Relaxed structures from a DFT study of NHNH adsorbed on Ru(0001) precovered with 9.8 F per nm²

They can include metastable forms and reference structures, such as a clean host or a free molecule. Learned potentials proposed many of the starting structures, and made any amorphous part.

A slab (F10H2N2Ru64), relaxed in rev-vdW-DF2 with the first 32 atoms held:
78
Lattice="10.8425 0 0 -5.4212 9.3898 0 0 0 22.5" pbc="T T F"
Ru 0 1.565 6
Ru 2.711 1.565 6
Ru 5.421 1.565 6
Ru 8.132 1.565 6
Ru -1.355 3.912 6
Ru 1.355 3.912 6
Ru 4.066 3.912 6
Ru 6.777 3.912 6
Ru -2.711 6.26 6
Ru 0 6.26 6
Ru 2.711 6.26 6
Ru 5.421 6.26 6
Ru -4.066 8.607 6
Ru -1.355 8.607 6
Ru 1.355 8.607 6
Ru 4.066 8.607 6
Ru 1.355 0.783 8.138
Ru 4.066 0.783 8.138
Ru 6.777 0.783 8.138
Ru 9.487 0.783 8.138
Ru 0 3.13 8.138
Ru 2.711 3.13 8.138
Ru 5.421 3.13 8.138
Ru 8.132 3.13 8.138
Ru -1.355 5.477 8.138
Ru 1.355 5.477 8.138
Ru 4.066 5.477 8.138
Ru 6.777 5.477 8.138
Ru -2.711 7.825 8.138
Ru 0 7.825 8.138
Ru 2.711 7.825 8.138
Ru 5.421 7.825 8.138
Ru 0 1.571 10.275
Ru 2.714 1.566 10.268
Ru 5.424 1.559 10.255
Ru 8.146 1.568 10.272
Ru -1.351 3.903 10.268
Ru 1.364 3.907 10.31
Ru 4.068 3.903 10.269
Ru 6.782 3.909 10.31
Ru -2.712 6.256 10.258
Ru 0.001 6.261 10.253
Ru 2.717 6.264 10.269
Ru 5.425 6.26 10.27
Ru -4.067 8.603 10.262
Ru -1.352 8.598 10.283
Ru 1.36 8.605 10.256
Ru 4.069 8.601 10.322
Ru 1.373 0.749 12.319
Ru 4.082 0.777 12.292
Ru 6.766 0.786 12.315
Ru 9.472 0.857 12.349
Ru 5.389 3.095 12.306
Ru -1.365 5.515 12.312
Ru 1.339 5.49 12.312
Ru 4.056 5.471 12.336
Ru 6.772 5.541 12.332
Ru -2.723 7.817 12.289
Ru 0.048 7.825 12.304
Ru 2.623 7.804 12.349
Ru 5.508 7.769 12.348
Ru 2.774 3.071 12.418
Ru 8.208 3.077 12.361
Ru 0.051 3.158 12.421
F 6.855 3.951 13.818
F 4.143 8.606 13.793
F 4.102 2.201 13.965
F 9.359 2.274 14.028
N 1.466 3.244 13.992
N 0.824 4.416 14.007
F -4.012 7.083 13.956
F 1.216 7.456 14.02
F 6.767 0.873 14.223
F 1.371 0.635 14.267
F 4.088 5.487 14.253
F -1.501 5.589 14.258
H 1.353 2.567 14.774
H 0.165 4.628 14.781

A slab (F10H2N2Ru64), relaxed in rev-vdW-DF2 with the first 32 atoms held:
78
Lattice="10.8425 0 0 -5.4212 9.3898 0 0 0 22.5" pbc="T T F"
Ru 0 1.565 6
Ru 2.711 1.565 6
Ru 5.421 1.565 6
Ru 8.132 1.565 6
Ru -1.355 3.912 6
Ru 1.355 3.912 6
Ru 4.066 3.912 6
Ru 6.777 3.912 6
Ru -2.711 6.26 6
Ru 0 6.26 6
Ru 2.711 6.26 6
Ru 5.421 6.26 6
Ru -4.066 8.607 6
Ru -1.355 8.607 6
Ru 1.355 8.607 6
Ru 4.066 8.607 6
Ru 1.355 0.783 8.138
Ru 4.066 0.783 8.138
Ru 6.777 0.783 8.138
Ru 9.487 0.783 8.138
Ru 0 3.13 8.138
Ru 2.711 3.13 8.138
Ru 5.421 3.13 8.138
Ru 8.132 3.13 8.138
Ru -1.355 5.477 8.138
Ru 1.355 5.477 8.138
Ru 4.066 5.477 8.138
Ru 6.777 5.477 8.138
Ru -2.711 7.825 8.138
Ru 0 7.825 8.138
Ru 2.711 7.825 8.138
Ru 5.421 7.825 8.138
Ru 2.71 1.55 10.281
Ru 8.135 1.548 10.274
Ru -0.001 1.557 10.265
Ru 5.423 1.559 10.263
Ru -1.346 3.915 10.273
Ru 1.362 3.913 10.286
Ru 4.066 3.917 10.288
Ru 6.773 3.91 10.272
Ru -2.709 6.251 10.297
Ru 0.001 6.256 10.261
Ru 2.715 6.259 10.286
Ru 5.415 6.254 10.27
Ru -4.057 8.607 10.274
Ru -1.362 8.603 10.275
Ru 1.363 8.596 10.271
Ru 4.068 8.599 10.258
Ru 1.341 0.768 12.339
Ru 4.088 0.776 12.317
Ru 6.765 0.782 12.311
Ru 9.495 0.771 12.308
Ru -0.011 3.092 12.31
Ru 2.711 3.098 12.335
Ru 5.433 3.087 12.315
Ru 8.137 3.106 12.319
Ru -1.299 5.45 12.342
Ru 6.737 5.457 12.324
Ru -2.715 7.838 12.325
Ru 0.008 7.833 12.326
Ru 5.412 7.827 12.332
Ru 1.345 5.431 12.381
Ru 4.092 5.438 12.432
Ru 2.702 7.863 12.362
F 2.695 0.009 13.915
F -0.095 1.471 13.942
F -2.689 6.22 13.858
F 5.592 1.47 13.959
F -0.009 4.742 13.97
F 5.423 4.731 13.961
N 2.727 5.761 13.951
F 8.145 3.14 14.231
N 2.573 7.067 14.183
F 5.506 7.8 14.245
F 2.708 3.07 14.275
F -0.084 7.813 14.259
H 2.658 5.09 14.743
H 2.009 7.319 15.011

A slab (F10H2N2Ru64), relaxed in rev-vdW-DF2 with the first 32 atoms held:
78
Lattice="10.8425 0 0 -5.4212 9.3898 0 0 0 22.5" pbc="T T F"
Ru 0 1.565 6
Ru 2.711 1.565 6
Ru 5.421 1.565 6
Ru 8.132 1.565 6
Ru -1.355 3.912 6
Ru 1.355 3.912 6
Ru 4.066 3.912 6
Ru 6.777 3.912 6
Ru -2.711 6.26 6
Ru 0 6.26 6
Ru 2.711 6.26 6
Ru 5.421 6.26 6
Ru -4.066 8.607 6
Ru -1.355 8.607 6
Ru 1.355 8.607 6
Ru 4.066 8.607 6
Ru 1.355 0.783 8.138
Ru 4.066 0.783 8.138
Ru 6.777 0.783 8.138
Ru 9.487 0.783 8.138
Ru 0 3.13 8.138
Ru 2.711 3.13 8.138
Ru 5.421 3.13 8.138
Ru 8.132 3.13 8.138
Ru -1.355 5.477 8.138
Ru 1.355 5.477 8.138
Ru 4.066 5.477 8.138
Ru 6.777 5.477 8.138
Ru -2.711 7.825 8.138
Ru 0 7.825 8.138
Ru 2.711 7.825 8.138
Ru 5.421 7.825 8.138
Ru -0.003 1.571 10.271
Ru 2.712 1.555 10.255
Ru 5.42 1.562 10.26
Ru 8.141 1.57 10.273
Ru -1.35 3.901 10.273
Ru 1.351 3.911 10.295
Ru 4.079 3.907 10.264
Ru 6.775 3.91 10.323
Ru -2.712 6.257 10.262
Ru -0.002 6.262 10.253
Ru 2.715 6.27 10.267
Ru 5.422 6.258 10.271
Ru -4.069 8.603 10.263
Ru -1.358 8.601 10.284
Ru 1.355 8.605 10.259
Ru 4.066 8.603 10.325
Ru 1.377 0.757 12.315
Ru 4.082 0.806 12.306
Ru 6.775 0.784 12.315
Ru 9.474 0.867 12.347
Ru 2.717 3.105 12.304
Ru 5.346 3.065 12.348
Ru -1.364 5.514 12.315
Ru 1.337 5.486 12.303
Ru 4.048 5.465 12.335
Ru 6.769 5.559 12.338
Ru -2.726 7.819 12.292
Ru 0.039 7.824 12.306
Ru 5.507 7.768 12.347
Ru 8.212 3.073 12.357
Ru 2.613 7.801 12.353
Ru 0.06 3.171 12.453
F 6.85 3.953 13.787
F 4.144 8.613 13.78
F 4.368 2.008 14.02
F 9.405 2.303 14.024
N 1.55 3.245 14.014
N 0.869 4.402 14.014
F -4.016 7.079 13.962
F 1.216 7.478 14.022
F 6.883 0.846 14.217
F 1.356 0.627 14.26
F 4.083 5.49 14.251
F -1.487 5.571 14.259
H 1.401 2.567 14.787
H 0.217 4.609 14.796

A slab (F10H2N2Ru64), relaxed in rev-vdW-DF2 with the first 32 atoms held:
78
Lattice="10.8425 0 0 -5.4212 9.3898 0 0 0 22.5" pbc="T T F"
Ru 0 1.565 6
Ru 2.711 1.565 6
Ru 5.421 1.565 6
Ru 8.132 1.565 6
Ru -1.355 3.912 6
Ru 1.355 3.912 6
Ru 4.066 3.912 6
Ru 6.777 3.912 6
Ru -2.711 6.26 6
Ru 0 6.26 6
Ru 2.711 6.26 6
Ru 5.421 6.26 6
Ru -4.066 8.607 6
Ru -1.355 8.607 6
Ru 1.355 8.607 6
Ru 4.066 8.607 6
Ru 1.355 0.783 8.138
Ru 4.066 0.783 8.138
Ru 6.777 0.783 8.138
Ru 9.487 0.783 8.138
Ru 0 3.13 8.138
Ru 2.711 3.13 8.138
Ru 5.421 3.13 8.138
Ru 8.132 3.13 8.138
Ru -1.355 5.477 8.138
Ru 1.355 5.477 8.138
Ru 4.066 5.477 8.138
Ru 6.777 5.477 8.138
Ru -2.711 7.825 8.138
Ru 0 7.825 8.138
Ru 2.711 7.825 8.138
Ru 5.421 7.825 8.138
Ru 0.001 1.555 10.286
Ru 2.708 1.561 10.306
Ru 5.424 1.556 10.284
Ru 8.137 1.565 10.286
Ru -1.35 3.909 10.259
Ru 1.352 3.904 10.268
Ru 4.074 3.908 10.268
Ru 6.778 3.911 10.261
Ru -2.71 6.256 10.258
Ru 0.005 6.257 10.271
Ru 2.714 6.261 10.258
Ru 5.42 6.262 10.282
Ru -4.061 8.599 10.274
Ru -1.361 8.603 10.274
Ru 1.362 8.61 10.27
Ru 4.063 8.605 10.271
Ru 1.306 0.735 12.343
Ru 4.112 0.734 12.348
Ru 6.805 0.778 12.342
Ru -0.021 3.127 12.338
Ru 5.416 3.127 12.327
Ru 2.707 3.182 12.324
Ru -1.293 5.516 12.303
Ru 1.387 5.463 12.294
Ru 4.04 5.457 12.298
Ru -2.723 7.796 12.339
Ru 0.001 7.849 12.298
Ru 2.709 7.792 12.318
Ru 5.421 7.849 12.303
Ru 9.47 0.762 12.352
Ru 8.107 3.187 12.352
Ru 6.775 5.458 12.362
F 2.706 1.552 13.843
F 2.708 4.746 13.938
F 8.144 0.972 14.018
F -0.106 9.221 13.96
F 5.484 9.23 13.96
F 5.236 3.035 14.241
F -0.965 5.694 14.213
F 2.699 7.616 14.222
F -0.033 3.022 14.255
N 7.895 3.862 14.262
N 7.271 4.968 14.271
F -2.813 7.838 14.258
H 8.379 3.554 15.124
H 7.291 5.536 15.136
